Relaxed structures: I4/mmm WSi2(001) on P63/mmc Ru(0001)

3 cells of WSi2(001) on 5 of Ru(0001), with [110] along [1-100]; the film is strained by +3.2% and −0.7% in the plane and −0.2% along its normal. The learned potential PET-MAD placed the film on the substrate, for up to three pairs of terminations. DFT then relaxed up to 6 Å on each side of the interface, with the rest of the substrate held and the rest of the film rigid, and the same atoms of each slab alone.

The strained slab of I4/mmm WSi2(001) alone (18 Si and 9 W atoms), relaxed in r2SCAN+rVV10:
27
Lattice="0 4.6751 0 -6.7479 -2.3375 0 0 0 24" pbc="T T F"
Si -2.693 -0.475 6.931
Si -4.942 1.862 6.931
Si -0.443 1.862 6.931
W -4.942 -0.475 8.142
W -2.693 1.862 8.142
W -0.443 4.2 8.142
Si -2.693 -0.476 9.414
Si -4.942 1.862 9.414
Si -0.443 1.862 9.414
Si -4.94 -0.476 10.698
Si -2.691 1.862 10.698
Si -0.442 4.199 10.698
W -2.691 -0.476 12
W -4.94 1.862 12
W -0.442 1.862 12
Si -4.939 -0.477 13.281
Si -2.69 1.86 13.281
Si -0.441 4.198 13.281
Si -2.688 -0.478 14.578
Si -4.937 1.859 14.578
Si -0.438 1.859 14.578
W -4.939 -0.476 15.833
W -2.689 1.862 15.833
W -0.44 4.199 15.833
Si -2.687 -0.476 17.08
Si -4.936 1.861 17.08
Si -0.438 1.861 17.08
